Relaxed crystal structures

Al3Ti4N7 (P3m1), relaxed in r2SCAN:
{"group": "P3m1", "cell": {"a": 3.032, "c": 17.513}, "sites": [["N", "1a", 0, 0, 0], ["Ti", "1b", "1/3", "2/3", 0.0588], ["N", "1c", "2/3", "1/3", 0.131], ["Ti", "1a", 0, 0, 0.1994], ["N", "1b", "1/3", "2/3", 0.2695], ["Ti", "1c", "2/3", "1/3", 0.3403], ["N", "1a", 0, 0, 0.4082], ["Ti", "1b", "1/3", "2/3", 0.4707], ["N", "1c", "2/3", "1/3", 0.5636], ["Al", "1a", 0, 0, 0.6057], ["N", "1a", 0, 0, 0.7111], ["Al", "1c", "2/3", "1/3", 0.7504], ["N", "1c", "2/3", "1/3", 0.8559], ["Al", "1a", 0, 0, 0.895]]}

Al2Ti5N8H2 (P-3m1), relaxed in r2SCAN:
{"group": "P-3m1", "cell": {"a": 3.037, "c": 20.464}, "sites": [["Ti", "1a", 0, 0, 0], ["N", "2d", "1/3", "2/3", 0.0586], ["Ti", "2d", "2/3", "1/3", 0.1182], ["N", "2c", 0, 0, 0.1774], ["Ti", "2d", "1/3", "2/3", 0.2372], ["N", "2d", "2/3", "1/3", 0.2894], ["Al", "2d", "2/3", "1/3", 0.377], ["N", "2d", "1/3", "2/3", 0.4112], ["H", "2d", "1/3", "2/3", 0.461]]}

Al2Ti6N9H2 (P-3m1), relaxed in r2SCAN:
{"group": "P-3m1", "cell": {"a": 3.03, "c": 22.718}, "sites": [["N", "1a", 0, 0, 0], ["Ti", "2d", "1/3", "2/3", 0.0532], ["N", "2d", "2/3", "1/3", 0.1064], ["Ti", "2c", 0, 0, 0.1602], ["N", "2d", "1/3", "2/3", 0.2134], ["Ti", "2d", "2/3", "1/3", 0.2676], ["N", "2c", 0, 0, 0.3148], ["Al", "2c", 0, 0, 0.3936], ["N", "2d", "2/3", "1/3", 0.4246], ["H", "2d", "2/3", "1/3", 0.4694]]}

Al3Ti5N9H2 (R3m), relaxed in r2SCAN:
{"group": "R3m", "cell": {"a": 3.042, "c": 76.046}, "sites": [["Ti", "3a", 0, 0, 0], ["N", "3a", 0, 0, 0.3491], ["Ti", "3a", 0, 0, 0.6983], ["N", "3a", 0, 0, 0.0477], ["Ti", "3a", 0, 0, 0.3973], ["N", "3a", 0, 0, 0.7443], ["Al", "3a", 0, 0, 0.7683], ["N", "3a", 0, 0, 0.4443], ["Al", "3a", 0, 0, 0.4684], ["N", "3a", 0, 0, 0.8104], ["H", "3a", 0, 0, 0.8239], ["N", "3a", 0, 0, 0.6509], ["Ti", "3a", 0, 0, 0.3016], ["N", "3a", 0, 0, 0.9523], ["Ti", "3a", 0, 0, 0.6028], ["N", "3a", 0, 0, 0.2556], ["Al", "3a", 0, 0, 0.2318], ["N", "3a", 0, 0, 0.5563], ["H", "3a", 0, 0, 0.5429]]}

MgAl2Ti5N9H2 (R3m), relaxed in r2SCAN:
{"group": "R3m", "cell": {"a": 3.059, "c": 68.306}, "sites": [["Ti", "3a", 0, 0, 0], ["N", "3a", 0, 0, 0.3508], ["Ti", "3a", 0, 0, 0.7015], ["N", "3a", 0, 0, 0.0526], ["Ti", "3a", 0, 0, 0.4054], ["N", "3a", 0, 0, 0.7521], ["Al", "3a", 0, 0, 0.7807], ["N", "3a", 0, 0, 0.4552], ["Mg", "3a", 0, 0, 0.4856], ["N", "3a", 0, 0, 0.8318], ["H", "3a", 0, 0, 0.8466], ["N", "3a", 0, 0, 0.6489], ["Ti", "3a", 0, 0, 0.2979], ["N", "3a", 0, 0, 0.947], ["Ti", "3a", 0, 0, 0.5954], ["N", "3a", 0, 0, 0.2469], ["Al", "3a", 0, 0, 0.2202], ["N", "3a", 0, 0, 0.5442], ["H", "3a", 0, 0, 0.5292]]}

Al2HfTi5N9H2 (P3m1), relaxed in r2SCAN:
{"group": "P3m1", "cell": {"a": 3.07, "c": 22.809}, "sites": [["N", "1a", 0, 0, 0], ["Ti", "1b", "1/3", "2/3", 0.053], ["N", "1c", "2/3", "1/3", 0.1051], ["Ti", "1a", 0, 0, 0.1576], ["N", "1b", "1/3", "2/3", 0.2119], ["Hf", "1c", "2/3", "1/3", 0.2699], ["N", "1a", 0, 0, 0.3218], ["Al", "1a", 0, 0, 0.4002], ["N", "1c", "2/3", "1/3", 0.4303], ["H", "1c", "2/3", "1/3", 0.4751], ["Ti", "1c", "2/3", "1/3", 0.9471], ["N", "1b", "1/3", "2/3", 0.8949], ["Ti", "1a", 0, 0, 0.8418], ["N", "1c", "2/3", "1/3", 0.7891], ["Ti", "1b", "1/3", "2/3", 0.7356], ["N", "1a", 0, 0, 0.6891], ["Al", "1a", 0, 0, 0.6106], ["N", "1b", "1/3", "2/3", 0.5801], ["H", "1b", "1/3", "2/3", 0.5353]]}

Al2Ti5Si2N10 (P-3m1), relaxed in r2SCAN:
{"group": "P-3m1", "cell": {"a": 2.99, "c": 24.579}, "sites": [["Ti", "1a", 0, 0, 0], ["N", "2d", "1/3", "2/3", 0.0494], ["Ti", "2d", "2/3", "1/3", 0.0995], ["N", "2c", 0, 0, 0.1492], ["Ti", "2d", "1/3", "2/3", 0.1995], ["N", "2d", "2/3", "1/3", 0.2436], ["Al", "2d", "2/3", "1/3", 0.3164], ["N", "2d", "1/3", "2/3", 0.3476], ["Si", "2d", "1/3", "2/3", 0.4187], ["N", "2d", "2/3", "1/3", 0.438]]}

MgAl4Ti5N10 (P3m1), relaxed in r2SCAN:
{"group": "P3m1", "cell": {"a": 3.038, "c": 24.863}, "sites": [["N", "1a", 0, 0, 0], ["Ti", "1b", "1/3", "2/3", 0.0404], ["N", "1c", "2/3", "1/3", 0.0912], ["Ti", "1a", 0, 0, 0.1406], ["N", "1b", "1/3", "2/3", 0.1889], ["Ti", "1c", "2/3", "1/3", 0.2366], ["N", "1a", 0, 0, 0.2854], ["Ti", "1b", "1/3", "2/3", 0.3349], ["N", "1c", "2/3", "1/3", 0.3831], ["Ti", "1a", 0, 0, 0.4308], ["N", "1b", "1/3", "2/3", 0.4793], ["Mg", "1c", "2/3", "1/3", 0.5272], ["N", "1a", 0, 0, 0.5913], ["Al", "1b", "1/3", "2/3", 0.6203], ["N", "1b", "1/3", "2/3", 0.6954], ["Al", "1a", 0, 0, 0.7218], ["N", "1a", 0, 0, 0.797], ["Al", "1b", "1/3", "2/3", 0.8235], ["N", "1b", "1/3", "2/3", 0.8987], ["Al", "1a", 0, 0, 0.9251]]}

CaAl4Ti5N10 (P3m1), relaxed in r2SCAN:
{"group": "P3m1", "cell": {"a": 3.059, "c": 25.312}, "sites": [["N", "1a", 0, 0, 0], ["Ti", "1b", "1/3", "2/3", 0.0392], ["N", "1c", "2/3", "1/3", 0.0892], ["Ti", "1a", 0, 0, 0.1375], ["N", "1b", "1/3", "2/3", 0.1846], ["Ti", "1c", "2/3", "1/3", 0.2314], ["N", "1a", 0, 0, 0.2793], ["Ti", "1b", "1/3", "2/3", 0.3275], ["N", "1c", "2/3", "1/3", 0.3744], ["Ti", "1a", 0, 0, 0.4223], ["N", "1b", "1/3", "2/3", 0.4679], ["Ca", "1c", "2/3", "1/3", 0.527], ["N", "1a", 0, 0, 0.6], ["Al", "1b", "1/3", "2/3", 0.6279], ["N", "1b", "1/3", "2/3", 0.702], ["Al", "1a", 0, 0, 0.7272], ["N", "1a", 0, 0, 0.8013], ["Al", "1b", "1/3", "2/3", 0.8267], ["N", "1b", "1/3", "2/3", 0.9008], ["Al", "1a", 0, 0, 0.9262]]}

CaGa2Al2Ti5N10 (P3m1), relaxed in r2SCAN:
{"group": "P3m1", "cell": {"a": 3.075, "c": 25.458}, "sites": [["N", "1a", 0, 0, 0], ["Ti", "1b", "1/3", "2/3", 0.039], ["N", "1c", "2/3", "1/3", 0.0884], ["Ti", "1a", 0, 0, 0.1362], ["N", "1b", "1/3", "2/3", 0.183], ["Ti", "1c", "2/3", "1/3", 0.2292], ["N", "1a", 0, 0, 0.2767], ["Ti", "1b", "1/3", "2/3", 0.3245], ["N", "1c", "2/3", "1/3", 0.371], ["Ti", "1a", 0, 0, 0.4183], ["N", "1b", "1/3", "2/3", 0.4636], ["Ca", "1c", "2/3", "1/3", 0.5225], ["N", "1a", 0, 0, 0.5925], ["Ga", "1b", "1/3", "2/3", 0.6236], ["N", "1b", "1/3", "2/3", 0.6995], ["Al", "1a", 0, 0, 0.7242], ["N", "1a", 0, 0, 0.7976], ["Ga", "1b", "1/3", "2/3", 0.8261], ["N", "1b", "1/3", "2/3", 0.902], ["Al", "1a", 0, 0, 0.9269]]}

ScAl4Ti5N10 (P3m1), relaxed in r2SCAN:
{"group": "P3m1", "cell": {"a": 3.047, "c": 25.013}, "sites": [["N", "1a", 0, 0, 0], ["Ti", "1b", "1/3", "2/3", 0.0405], ["N", "1c", "2/3", "1/3", 0.0909], ["Ti", "1a", 0, 0, 0.1395], ["N", "1b", "1/3", "2/3", 0.1876], ["Ti", "1c", "2/3", "1/3", 0.2356], ["N", "1a", 0, 0, 0.2842], ["Ti", "1b", "1/3", "2/3", 0.3323], ["N", "1c", "2/3", "1/3", 0.3803], ["Ti", "1a", 0, 0, 0.4293], ["N", "1b", "1/3", "2/3", 0.4774], ["Sc", "1c", "2/3", "1/3", 0.5258], ["N", "1a", 0, 0, 0.5937], ["Al", "1b", "1/3", "2/3", 0.6228], ["N", "1b", "1/3", "2/3", 0.697], ["Al", "1a", 0, 0, 0.7237], ["N", "1a", 0, 0, 0.798], ["Al", "1b", "1/3", "2/3", 0.8249], ["N", "1b", "1/3", "2/3", 0.8992], ["Al", "1a", 0, 0, 0.926]]}

MgAl4Ti5N10 (P3m1), relaxed in r2SCAN:
{"group": "P3m1", "cell": {"a": 3.039, "c": 49.579}, "sites": [["N", "1a", 0, 0, 0], ["Ti", "1b", "1/3", "2/3", 0.0201], ["N", "1c", "2/3", "1/3", 0.0457], ["Ti", "1a", 0, 0, 0.0704], ["N", "1b", "1/3", "2/3", 0.0946], ["Ti", "1c", "2/3", "1/3", 0.1187], ["N", "1a", 0, 0, 0.1431], ["Ti", "1b", "1/3", "2/3", 0.1677], ["N", "1c", "2/3", "1/3", 0.192], ["Ti", "1a", 0, 0, 0.2167], ["N", "1b", "1/3", "2/3", 0.2395], ["Mg", "1c", "2/3", "1/3", 0.2664], ["N", "1a", 0, 0, 0.2936], ["Ti", "1b", "1/3", "2/3", 0.3163], ["N", "1c", "2/3", "1/3", 0.3409], ["Ti", "1a", 0, 0, 0.3654], ["N", "1b", "1/3", "2/3", 0.3899], ["Ti", "1c", "2/3", "1/3", 0.4139], ["N", "1a", 0, 0, 0.4382], ["Ti", "1b", "1/3", "2/3", 0.4631], ["N", "1c", "2/3", "1/3", 0.4873], ["Ti", "1a", 0, 0, 0.5111], ["N", "1b", "1/3", "2/3", 0.5356], ["Mg", "1c", "2/3", "1/3", 0.5592], ["N", "1a", 0, 0, 0.5919], ["Al", "1b", "1/3", "2/3", 0.6061], ["N", "1b", "1/3", "2/3", 0.644], ["Al", "1a", 0, 0, 0.6569], ["N", "1a", 0, 0, 0.6948], ["Al", "1b", "1/3", "2/3", 0.7078], ["N", "1b", "1/3", "2/3", 0.7457], ["Al", "1a", 0, 0, 0.7587], ["N", "1a", 0, 0, 0.7966], ["Al", "1b", "1/3", "2/3", 0.8096], ["N", "1b", "1/3", "2/3", 0.8475], ["Al", "1a", 0, 0, 0.8605], ["N", "1a", 0, 0, 0.8984], ["Al", "1b", "1/3", "2/3", 0.9113], ["N", "1b", "1/3", "2/3", 0.9493], ["Al", "1a", 0, 0, 0.9622]]}
